Relaxed structures: I4/mmm In(001) on Fm-3m PbS(100)

8 cells of In(001) on 5 of PbS(100), with [1-10] along [01-3]; the film is strained by +0.5% and +0.5% in the plane and −0.9% along its normal. The learned potential PET-MAD placed the film on the substrate, for up to three pairs of terminations. DFT then relaxed up to 6 Å on each side of the interface, with the rest of the substrate held and the rest of the film rigid, and the same atoms of each slab alone.

The strained slab of I4/mmm In(001) alone (In40), relaxed in r2SCAN+rVV10:
40
Lattice="4.2033 8.4066 0 -8.4066 4.2033 0 0 0 22.4" pbc="T T F"
In -3.115 2.214 6.527
In 0.037 3.265 6.527
In -7.319 4.316 6.527
In -4.166 5.367 6.527
In -1.014 6.418 6.527
In 2.139 7.468 6.527
In -5.217 8.519 6.527
In -2.065 9.57 6.527
In -1.014 1.16 8.874
In -5.217 3.261 8.874
In -2.065 4.312 8.874
In 1.088 5.363 8.874
In -6.268 6.414 8.874
In -3.116 7.465 8.874
In 0.037 8.516 8.874
In -4.166 10.617 8.874
In -3.115 2.213 11.198
In 0.037 3.264 11.198
In -7.319 4.315 11.198
In -4.166 5.366 11.198
In -1.014 6.417 11.198
In 2.139 7.468 11.198
In -5.217 8.518 11.198
In -2.065 9.569 11.198
In -1.013 1.157 13.535
In -5.216 3.259 13.535
In -2.064 4.31 13.535
In 1.089 5.361 13.535
In -6.267 6.411 13.535
In -3.115 7.462 13.535
In 0.038 8.513 13.535
In -4.165 10.615 13.535
In -3.114 2.212 15.873
In 0.038 3.263 15.873
In -7.318 4.314 15.873
In -4.165 5.364 15.873
In -1.013 6.415 15.873
In 2.14 7.466 15.873
In -5.216 8.517 15.873
In -2.063 9.568 15.873
